Relaxed surfaces of V2O5 (C2/m)

Miller indices refer to the conventional cell with roughly a = 24.3 Å, b = 3.6 Å, c = 22.6 Å, beta = 120.7°. A slab's termination, or an adsorbate's site, needn't be the most stable one. Unless it was free, the lattice is the bulk crystal's, which may come from another functional.

A (001) slab (40 O and 16 V atoms), relaxed in r2SCAN+D4:
56
Lattice="3.5561 0 0 -1.7781 11.6723 0 0 0 32.7367" pbc="T T F"
O 1.778 8.347 6.63
O 0 10.142 7.41
O 0 0.007 7.564
V 1.778 9.584 7.589
O 1.778 2.09 7.746
V 1.778 0.35 8.077
O 1.778 4.59 8.637
V 1.778 3.142 9.206
O 1.778 9.095 9.263
O 1.778 0.269 9.649
O 0 2.799 9.699
O 1.778 6.661 10.329
V 1.778 8.148 10.777
O 1.778 3.104 11.233
O 0 8.577 11.254
V 0 2.625 11.672
O 0 1.102 11.99
O 0 5.904 12.415
O 1.778 8.105 12.764
O 0 3.43 13.285
V 0 8.388 13.257
V 0 5.111 13.785
O 0 9.805 13.897
O 1.778 5.113 14.355
O 0 7.223 14.66
O 1.778 2.81 15.965
O 0 4.864 16.011
V 1.778 4.34 16.243
V 0 7.332 16.493
O 1.778 6.808 16.726
O 0 8.863 16.771
O 1.778 4.45 18.077
O 0 6.559 18.382
O 1.778 1.868 18.84
V 1.778 6.561 18.952
V 1.778 3.285 19.479
O 1.778 8.242 19.452
O 0 3.567 19.973
O 1.778 5.768 20.322
O 1.778 10.57 20.747
V 1.778 9.047 21.065
O 1.778 3.096 21.483
O 0 8.568 21.504
V 0 3.524 21.96
O 0 5.011 22.408
O 1.778 8.874 23.038
O 0 11.403 23.088
O 0 2.578 23.473
V 0 8.53 23.531
O 0 7.082 24.099
V 0 11.322 24.659
O 0 9.582 24.99
V 0 2.088 25.147
O 1.778 11.665 25.173
O 1.778 1.53 25.327
O 0 3.325 26.107

A (20-1) slab (40 O and 16 V atoms), relaxed in r2SCAN+D4 with the first 14 atoms held:
56
Lattice="3.5561 0 0 1.7781 19.4352 0 0 0 26.2572" pbc="T T F"
O 1.778 11.14 11.196
O 3.556 2.639 11.267
O 3.556 9.121 11.256
O 3.556 15.551 12.145
O 1.778 13.097 12.933
O 1.778 9.163 12.995
V 1.778 11.529 13.022
V 3.556 8.712 13.235
O 3.556 7.143 13.324
O 3.556 11.078 13.262
O 1.778 4.69 14.112
O 1.778 11.12 15.001
O 1.778 17.602 14.99
O 3.556 9.101 15.061
O 3.556 16.181 6.93
O 1.778 17.828 7.964
V 3.556 17.277 8.052
O 1.778 6.338 8.157
O 3.556 19.344 8.244
O 3.556 1.975 8.682
O 1.778 12.199 8.696
V 3.556 0.199 8.822
O 1.778 9.383 9.133
O 1.778 3.82 9.536
V 1.778 5.808 9.624
O 3.556 16.547 9.648
V 3.556 3.308 9.861
O 3.556 5.312 10.007
V 1.778 12.657 10.182
O 1.778 14.625 10.231
O 1.778 19.306 10.346
V 1.778 9.023 10.648
O 3.556 13.107 10.571
O 1.778 7.247 10.671
V 3.556 15.086 10.659
V 1.778 5.155 15.599
V 3.556 11.218 15.609
O 3.556 12.994 15.586
O 1.778 7.134 15.686
O 3.556 0.935 15.911
O 3.556 5.615 16.026
V 3.556 7.584 16.075
O 1.778 14.928 16.251
V 1.778 16.932 16.397
O 1.778 3.694 16.609
V 3.556 14.433 16.633
O 3.556 16.421 16.721
O 3.556 10.858 17.124
V 3.556 0.606 17.436
O 3.556 8.042 17.561
O 1.778 18.266 17.575
O 1.778 0.897 18.013
O 3.556 13.903 18.1
V 1.778 2.964 18.205
O 3.556 2.413 18.293
O 1.778 4.059 19.328

A (31-3) slab (160 O and 64 V atoms), relaxed in r2SCAN+D4 with the first 92 atoms held:
224
Lattice="12.8334 0 0 1.6071 20.0897 0 0 0 26.9838" pbc="T T F"
O 9.638 3.326 11.296
O 9.613 10.868 11.255
O 2.636 15.86 11.297
O 9.679 18.513 11.283
O 3.433 7.299 11.435
O 4.149 13.408 11.365
O 4.938 19.74 11.388
V 4.398 5.821 11.501
V 1.226 11.609 11.53
V 10.829 17.086 11.45
O 8.732 13.855 11.627
O 2.361 2.446 11.669
O 11.542 8.99 11.671
V 8.118 0.199 11.774
V 4.014 15.354 11.815
O 7.372 2.107 11.925
O 13.183 6.965 11.912
V 3.452 9.028 11.901
O 1.257 13.125 11.945
O 7.069 17.983 11.932
V 10.426 4.736 12.041
V 10.989 11.061 11.956
V 6.322 19.89 12.082
O 5.708 6.235 12.229
O 2.898 11.1 12.186
O 12.079 17.643 12.188
V 13.215 8.48 12.327
V 3.611 3.003 12.406
O 11.007 12.791 12.422
V 10.043 14.269 12.356
O 9.503 0.349 12.468
O 10.292 6.682 12.492
O 4.762 1.576 12.574
O 11.805 4.229 12.559
O 4.827 9.222 12.602
O 4.803 16.764 12.56
O 3.317 4.931 12.777
O 9.837 16.228 12.776
O 13.116 10.777 12.887
V 3.763 12.522 12.97
O 6.902 0.047 13.181
O 2.167 8.733 13.237
O 7.055 15.602 13.318
O 5.111 11.923 13.45
O 3.697 14.448 13.448
V 6.365 17.022 13.367
O 9.266 4.816 13.536
O 7.851 7.34 13.534
V 6.597 2.241 13.617
O 5.908 3.662 13.666
O 10.795 10.531 13.747
O 6.06 19.217 13.803
V 9.199 6.742 14.013
O 12.679 8.487 14.097
O 3.125 3.036 14.207
O 9.646 14.333 14.207
O 8.159 2.5 14.423
O 8.135 10.042 14.382
O 13.991 15.034 14.425
O 8.201 17.687 14.41
O 2.671 12.582 14.492
O 3.46 18.914 14.516
V 2.92 4.995 14.628
O 1.955 6.473 14.562
V 9.351 16.26 14.577
V 12.581 10.784 14.657
O 0.883 1.62 14.796
O 10.064 8.164 14.798
O 7.254 13.029 14.755
V 2.536 14.528 14.942
V 8.247 19.463 14.901
O 11.705 6.139 15.039
V 1.974 8.202 15.028
O 5.894 1.281 15.052
V 9.511 10.235 15.083
O 12.612 12.299 15.072
O 5.591 17.157 15.059
V 8.948 3.91 15.168
V 4.844 19.064 15.21
O 1.42 10.274 15.313
O 10.601 16.817 15.315
O 4.23 5.409 15.356
V 2.133 2.177 15.534
V 11.737 7.654 15.454
O 9.529 11.965 15.549
V 8.564 13.443 15.483
O 8.814 5.856 15.619
O 9.632 19.613 15.595
O 3.284 0.751 15.701
O 10.327 3.404 15.686
O 3.349 8.396 15.729
O 3.325 15.938 15.688
O 9.378 3.763 6.292
O 10.995 8.834 6.859
O 12.566 6.67 7.408
O 13.551 12.111 7.401
O 7.487 0.902 7.557
O 11.946 15.917 7.595
V 9.887 3.343 7.717
O 3.278 13.166 7.733
O 4.518 16.152 7.743
O 11.128 18.986 7.678
O 10.133 1.535 7.782
V 12.117 8.305 7.821
O 2.881 10.255 7.837
O 6.056 5.038 7.877
O 5.44 8.375 8.115
V 2.324 11.945 8.075
O 11.324 4.271 8.151
O 10.987 11.499 8.189
V 12.146 17.557 8.152
V 8.922 0.416 8.275
O 4.788 0.519 8.271
O 13.661 17.958 8.265
O 3.991 3.409 8.361
O 13.148 9.681 8.446
O 6.266 14.153 8.517
V 5.979 6.685 8.581
O 9.875 14.552 8.621
O 2.15 7.775 8.703
V 12.377 11.876 8.788
V 5.667 15.819 8.756
O 8.627 3.588 8.864
V 12.007 5.712 8.921
O 8.529 18.947 8.884
V 6.169 0.626 8.976
O 5.121 11.62 9.033
V 5.203 3.982 9.145
V 1.99 9.275 9.122
V 11.267 15.05 9.112
V 5.268 9.832 9.207
O 12.28 13.617 9.176
O 6.462 17.349 9.23
O 7.341 6.881 9.32
O 11.485 7.633 9.334
O 6.315 2.511 9.434
O 0.517 5.278 9.582
O 4.789 5.93 9.68
O 11.449 17.08 9.689
O 1.818 11.745 9.755
V 5.503 13.196 9.877
O 8.582 0.762 9.961
O 3.746 9.522 10.127
O 8.744 16.522 10.137
V 7.893 17.867 10.144
O 6.398 9.644 10.262
O 5.061 15.237 10.304
O 10.75 5.689 10.412
V 7.997 3.233 10.552
O 9.18 8.221 10.62
O 12.301 11.344 10.601
O 5.925 0.074 10.711
O 6.693 12.75 10.761
O 7.334 4.606 10.91
O 1.368 9.294 10.924
O 4.558 3.917 10.99
V 10.563 7.602 10.957
O 11.071 15.17 11.036
O 1.891 4.094 15.948
V 2.4 11.662 16.027
O 8.405 15.347 15.993
O 11.594 9.969 16.06
O 5.628 14.658 16.073
O 6.269 6.514 16.222
O 7.037 19.19 16.273
O 0.661 7.919 16.382
O 3.782 11.043 16.364
V 4.965 16.031 16.432
O 2.212 13.575 16.572
O 7.901 4.027 16.68
O 6.564 9.62 16.722
V 5.069 1.396 16.84
O 4.218 2.742 16.847
O 9.217 9.741 16.857
O 4.38 18.502 17.023
V 7.459 6.068 17.106
O 11.145 7.518 17.229
O 1.514 2.184 17.294
O 8.173 13.334 17.304
O 12.446 13.986 17.402
O 6.648 16.752 17.55
O 1.478 11.631 17.65
O 5.622 12.383 17.664
O 6.501 1.915 17.754
O 0.683 5.647 17.808
V 7.694 9.432 17.777
V 7.76 15.282 17.839
V 1.695 4.214 17.872
V 10.972 9.989 17.862
O 7.841 7.644 17.951
V 6.793 18.637 18.008
O 4.433 0.316 18.1
V 13.789 13.552 18.063
O 4.336 15.675 18.119
V 7.295 3.445 18.228
V 13.419 7.388 18.196
O 10.812 11.489 18.281
O 3.087 4.712 18.362
V 6.983 12.578 18.403
O 6.696 5.11 18.467
O 12.648 9.583 18.538
O 8.971 15.854 18.623
O 12.135 1.306 18.719
O 8.174 18.745 18.713
V 4.041 18.848 18.709
V 0.817 1.707 18.832
O 1.976 7.765 18.795
O 1.639 14.993 18.832
V 10.638 7.318 18.909
O 7.522 10.889 18.869
O 10.082 9.008 19.147
O 6.907 14.226 19.107
O 8.445 3.112 19.241
V 13.678 10.959 19.163
O 2.829 17.729 19.202
O 1.835 0.278 19.306
O 9.685 6.098 19.251
V 3.075 15.921 19.266
O 1.017 3.347 19.389
O 5.475 18.361 19.427
O 12.245 7.152 19.583
O 13.23 12.594 19.576
O 1.967 10.43 20.125
O 3.584 15.5 20.692

A (310) slab (160 O and 64 V atoms), relaxed in r2SCAN+D4 with the first 86 atoms held:
224
Lattice="12.8334 0 0 -2.8271 19.9546 0 0 0 28.1566" pbc="T T F"
O 3.353 7.971 11.659
O 8.876 9.916 11.786
O 10.27 12.162 11.911
O 0.969 19.168 11.92
V 5.824 11.378 12.017
O 8.114 16.016 12
O -0.136 16.534 12.021
V 0.324 0.193 12.068
O 10.252 2.403 12.192
V 2.206 3.068 12.275
O 11.683 4.659 12.332
O -0.005 7.014 12.316
O 3.405 13.855 12.306
O 5.793 9.845 12.363
V 9.841 8.642 12.538
V 1.174 17.242 12.47
O 5.222 16.039 12.645
O 2.159 1.27 12.676
V 11.636 2.861 12.734
O 7.61 12.029 12.702
O -1.814 18.87 12.692
O 3.59 3.527 12.816
V 0.685 5.737 12.941
O 11.151 9.35 12.987
O 2.901 9.868 13.008
V 5.191 14.506 12.991
O 10.046 6.716 13.088
O 0.744 13.722 13.097
O 2.139 15.968 13.223
O 7.662 17.913 13.349
V 3.31 0.089 13.494
O 12.383 1.107 13.497
O 2.247 6.344 13.531
V 3.036 7.939 13.526
O 0.99 3.595 13.588
O 0.461 10.94 13.619
O 5.289 12.216 13.577
V 2.12 14.223 13.625
O 6.863 14.365 13.81
V 7.728 15.989 13.834
O 4.56 0.928 13.884
O 5.122 18.89 13.936
O 8.76 8.457 14.083
O 0.777 18.169 14.074
O 4.414 7.735 14.221
O 7.804 5.743 14.273
V 1.809 10.637 14.323
O 2.674 12.26 14.347
V 7.416 12.402 14.532
O 9.076 15.686 14.538
O 10.117 0.326 14.626
O 11.374 3.076 14.569
O 4.248 14.409 14.58
V 6.501 18.686 14.631
O -0.019 5.564 14.659
V 9.054 6.581 14.662
O 1.875 8.712 14.807
O 7.398 10.657 14.934
O 8.792 12.903 15.06
O 6.636 16.757 15.148
O -0.509 19.909 15.068
V 11.679 0.934 15.216
V 4.346 12.119 15.165
O -1.614 17.275 15.17
O 8.774 3.144 15.34
V 0.728 3.809 15.423
O 10.205 5.401 15.481
O 11.35 7.755 15.464
O 4.315 10.587 15.511
O 1.927 14.597 15.454
V -0.304 17.983 15.618
V 8.363 9.384 15.687
O 0.681 2.011 15.824
O 3.744 16.78 15.794
O 9.542 19.611 15.841
V 10.158 3.602 15.882
O 6.132 12.77 15.85
O 2.112 4.268 15.965
V -0.793 6.478 16.089
O 9.673 10.091 16.135
V 3.712 15.248 16.14
O 8.568 7.457 16.237
O 1.423 10.61 16.157
O -0.734 14.463 16.245
O 0.661 16.709 16.371
O 6.183 18.654 16.498
O 3.443 9.007 7.079
O 10.92 11.557 7.311
O 8.38 10.438 7.375
O 8.288 17.177 7.371
O 11.006 4.369 7.547
O -0.664 6.801 7.917
O 5.838 10.186 7.894
O -2.172 18.385 7.948
V 4.615 8.896 8.119
V 9.963 10.589 8.103
O 4.413 2 8.236
O 1.556 1.717 8.252
O 2.911 4.305 8.323
O 10.608 8.978 8.43
V 9.462 17.086 8.403
V 12.021 5.149 8.454
O 4.989 7.245 8.557
V 3.04 2.598 8.723
O 9.778 15.394 8.794
O 2.835 18.121 8.835
O 11.76 1.732 8.928
V 7.308 10.334 8.864
O 1.289 15.872 8.973
O 0.537 19.538 9.128
O 0.426 3.993 9.157
O 5.056 13.083 9.156
O 1.676 6.478 9.33
V -1.137 18.99 9.26
V 11.455 7.753 9.369
O 6.775 15.151 9.351
V 0.3 2.162 9.522
O 7.533 8.913 9.478
V 2.632 16.5 9.497
O 9.215 11.235 9.581
V 2.285 5.114 9.827
O 4.16 9.166 9.816
O 2.372 12.966 9.78
O 11.271 5.799 9.921
V 6.569 13.676 9.898
O 3.774 15.222 9.933
O -0.147 8.471 9.991
O 8.881 17.246 10.088
V 1.963 19.116 10.147
O -1.116 17.715 10.167
O 0.914 0.308 10.292
O 6.777 11.467 10.315
O 5.725 0.386 10.36
V 4.569 7.204 10.368
V 3.722 13.465 10.373
O 2.642 2.784 10.455
O 3.865 5.581 10.495
O 8.37 13.544 10.51
V 9.167 15.23 10.527
O 1.826 10.287 10.596
O 10.259 7.673 10.93
O 6.461 18.227 10.922
O 2.321 17.385 11.032
O 5.932 7.138 11.121
V 3.204 9.925 11.208
O 4.166 11.524 11.202
O 9.137 4.966 11.313
O 10.479 14.974 11.31
O 0.033 2.339 11.384
V 8.905 11.664 11.366
O 1.492 4.806 11.518
O 5.782 13.701 11.457
V 7.88 17.96 11.512
O 8.748 19.518 11.519
V 10.423 5.801 11.579
V 1.94 0.87 16.578
O 10.872 1.865 16.638
O 0.788 7.108 16.638
V 1.657 8.665 16.644
O 3.755 12.924 16.699
O 3.227 1.704 16.844
O -0.503 4.332 16.773
O -0.942 11.651 16.847
V 0.632 14.961 16.79
V 6.333 16.701 16.948
O 5.37 15.101 16.955
O 3.605 19.487 17.035
O 7.215 9.24 17.124
O 3.076 8.398 17.234
O -0.722 18.953 17.226
V 0.369 11.396 17.63
O 1.167 13.081 17.647
O 7.711 16.338 17.561
O 8.498 1.089 17.662
O 9.722 3.886 17.702
O 6.639 6.284 17.797
V 5.814 13.161 17.783
O 2.76 15.158 17.842
V 4.968 19.421 17.788
O 11.45 6.363 17.864
V 7.574 7.51 18.01
O 10.653 8.911 17.989
O 0.656 9.379 18.069
O 1.093 0.872 18.236
O 5.762 11.403 18.224
O 9.684 18.154 18.165
V 10.079 1.557 18.329
V 2.968 12.95 18.259
O 5.377 17.46 18.34
O 7.164 13.66 18.376
V 12.064 4.508 18.634
O 0.322 15.39 18.575
V 6.905 10.126 18.659
O 2.004 17.712 18.679
O 10.688 0.193 18.826
O 2.761 11.474 18.805
V -1.919 18.873 18.788
V 10.674 7.635 18.896
O 11.938 2.678 19
O 9 7.087 19.028
O 4.481 13.542 19
O 0.604 4.939 19.229
O 8.248 10.753 19.184
O 6.702 8.504 19.322
V 2.229 16.291 19.293
V 9.324 4.073 19.434
O -0.242 11.231 19.362
O 4.548 19.38 19.6
V 0.343 1.522 19.703
O -1.071 17.647 19.727
O 9.453 2.366 19.833
V 0.075 9.539 19.753
O 7.951 4.67 19.92
O 10.808 4.954 19.905
V 4.921 17.729 20.038
V -0.426 16.036 20.053
O -1.125 8.24 20.209
O -2.633 19.824 20.239
O 3.699 16.439 20.263
O 1.358 2.301 20.61
O 1.249 9.448 20.785
O -1.384 15.069 20.846
O 1.156 16.187 20.782
O 6.094 17.618 21.078

A (31-1) slab (160 O and 64 V atoms), relaxed in r2SCAN+D4 with the first 100 atoms held:
224
Lattice="12.8334 0 0 -1.3491 19.4697 0 0 0 29.1714" pbc="T T F"
O 2.975 -0.002 11.801
O 12.238 2.678 11.94
O 9.656 13.101 11.999
V 5.608 14.317 12.021
O 4.895 7.912 12.135
O 5.179 10.742 12.07
V 9.625 11.533 12.093
V 1.931 17.249 12.093
O 8.849 4.653 12.211
O 0.361 5.387 12.192
O 4.415 2.439 12.293
O 9.723 9.179 12.3
V 0.655 3.442 12.46
O 2.621 15.888 12.503
O 6.573 12.938 12.557
O -0.974 19.41 12.573
V 6.555 11.151 12.672
V 5.162 0.584 12.762
V 6.243 7.499 12.781
O 6.309 5.522 12.948
O 11.297 11.261 12.877
O 3.766 18.214 12.868
O -0.737 14.837 12.997
O 1.806 2.145 13.077
O 7.108 9.098 13.067
V 1.759 0.305 13.182
V -0.671 12.86 13.163
V 11.851 9.208 13.273
O 6.546 0.949 13.371
O 2.951 4.471 13.441
O 11.832 7.421 13.387
V 4.917 16.917 13.484
O 8.682 11.18 13.645
O 9.557 15.706 13.733
O 1.156 17.92 13.652
O 0.677 12.447 13.81
O 5.211 14.972 13.753
V 3.641 3.11 13.851
V -0.036 6.042 13.924
O 8.749 7.258 13.946
V 8.78 8.826 13.852
O 0.393 9.617 13.875
O 6.167 17.681 14.004
O 3.946 0.891 14.144
O 0.169 4.052 14.155
V 10.935 15.393 14.387
O 5.203 3.614 14.532
O 1.274 6.668 14.481
O 6.361 11.224 14.538
O 5.857 7.176 14.586
O 10.566 9.357 14.633
O 11.07 13.405 14.585
O -1.109 16.968 14.639
O 2.82 13.913 14.69
V 5.992 5.188 14.785
O 1.497 0.221 15.028
O 3.925 16.529 15.016
O 10.76 2.9 15.167
O 8.178 13.324 15.226
V 4.13 14.539 15.247
O 3.701 10.965 15.297
V 8.147 11.756 15.319
V 0.453 17.472 15.32
O 7.371 4.875 15.438
O 11.716 5.609 15.418
O 3.417 8.134 15.362
O 2.937 2.661 15.519
O 8.245 9.401 15.527
V 12.01 3.665 15.687
O 1.142 16.11 15.73
O 11.73 0.163 15.8
O 5.095 13.161 15.784
V 5.076 11.373 15.899
V 3.684 0.806 15.989
V 4.765 7.721 16.008
O 9.819 11.484 16.104
O 2.288 18.437 16.094
O 4.831 5.744 16.174
O 10.618 15.06 16.224
O 0.328 2.367 16.304
O 5.63 9.32 16.294
V 0.281 0.528 16.409
V 10.684 13.082 16.39
V 10.373 9.43 16.499
O 5.068 1.171 16.598
O 10.354 7.643 16.614
O 1.473 4.693 16.668
V 3.439 17.139 16.711
O 7.204 11.403 16.871
O -0.322 18.143 16.879
O -0.801 12.669 17.036
O 3.733 15.195 16.98
O 8.079 15.929 16.96
V 2.163 3.332 17.078
V 7.302 9.048 17.079
O 11.748 9.839 17.101
V 11.319 6.265 17.151
O 7.271 7.48 17.172
O 4.689 17.903 17.231
O 2.468 1.113 17.37
O 0.15 14.717 6.893
O 2.32 16.132 7.764
O 11.655 11.74 7.912
O 9.159 10.57 8
V 1.23 14.68 8.027
O 1.853 3.035 8.087
O 1.731 13.014 8.315
O 5.503 13.529 8.306
O 7.331 0.13 8.507
O 7.127 15.719 8.469
O 3.121 19.342 8.571
V 10.749 10.702 8.7
O 6.464 7.415 8.763
O 6.591 10.434 8.929
V 6.885 14.033 8.868
O 5.808 2.348 8.994
O 8.044 12.694 9.011
V 5.972 0.6 9.15
O 11.288 9.022 9.059
O 4.962 17.189 9.119
O 2.2 5.399 9.154
V 3.3 16.583 9.163
O 0.46 19.351 9.28
V 2.491 3.665 9.374
V 7.997 10.947 9.369
O 0.478 14.67 9.635
O 8.03 5.409 9.738
V 7.723 7.136 9.65
O 0.615 10.823 9.691
O 8.72 8.666 9.787
V 3.199 0.169 9.922
V 1.012 12.577 9.947
O 3.366 15.194 9.888
O 3.368 1.958 9.954
O 4.335 4.239 10.042
V 6.38 16.512 9.999
O 0.878 7.514 10.08
O 10.209 11.08 10.347
O 7.396 17.637 10.354
O 2.498 17.672 10.366
V 0.804 9.245 10.532
O 6.695 14.624 10.548
V 5.117 2.892 10.56
V 10.372 8.546 10.578
O 10.913 15.514 10.634
V 1.538 5.975 10.739
O 10.544 6.994 10.708
O 5.598 0.639 10.917
O 1.524 3.804 10.858
O 2.248 12.46 10.871
O 6.628 3.479 11.241
V -0.501 15.147 11.166
O 7.868 11.027 11.263
O -0.289 13.154 11.316
O 7.308 6.989 11.374
O 0.363 16.688 11.445
V 7.517 5.002 11.492
O 2.8 6.409 11.537
O 12.094 9.2 11.457
O 4.321 13.612 11.531
O 1.951 9.461 11.563
O 5.459 16.291 11.734
O 11.468 4.291 17.437
O -0.227 6.969 17.64
O 2.143 11.12 17.608
O 1.294 14.173 17.634
O 3.731 3.894 17.726
O 4.833 11.382 17.714
V 9.41 15.579 17.679
O 9.619 13.592 17.797
O 4.383 7.427 17.855
O 9.06 9.555 17.908
O 10.299 17.102 17.93
V 4.595 5.434 18.006
O 12.678 0.473 18.254
O 1.846 8.121 18.301
O 2.569 16.778 18.313
V 2.556 14.606 18.432
O 6.014 5.067 18.538
O 6.383 13.588 18.463
O 10.232 5.957 18.623
V 3.29 11.336 18.639
V 6.555 12.035 18.593
V -1.023 17.689 18.612
O 1.595 2.909 18.805
O 9.532 2.944 18.817
O 6.719 9.501 18.824
O 3.216 13.067 19.091
O -0.241 16.343 19.13
V 2.244 0.943 19.25
V 10.547 4.069 19.172
V 3.081 8.005 19.224
O 0.726 18.623 19.217
O 0.728 5.387 19.284
O 8.207 11.916 19.384
O 8.897 15.173 19.433
O 3.616 5.912 19.536
O 3.478 9.758 19.48
V 9.204 13.445 19.521
V 8.93 9.635 19.802
V 1.603 16.916 19.797
O 3.634 1.23 19.892
V 12.304 0.512 20.021
V 0.794 3.998 20.009
O 1.893 15.183 20.017
O 11.966 3.392 20.052
O 5.639 11.559 20.112
O 8.883 7.887 20.161
O 10.336 10.148 20.242
O 11.119 18.233 20.177
V 10.042 6.549 20.304
O 10.463 13.166 20.409
V 6.178 9.88 20.472
O 0.972 1.24 20.6
O 10.945 0.982 20.664
O 9.801 4.863 20.702
O 11.424 7.052 20.865
O 2.363 7.567 20.856
V 2.864 5.902 21.144
O 2.24 17.547 21.085
O 7.768 10.012 21.172
O 5.272 8.841 21.259
O 1.774 4.449 21.407
O 3.944 5.864 22.279
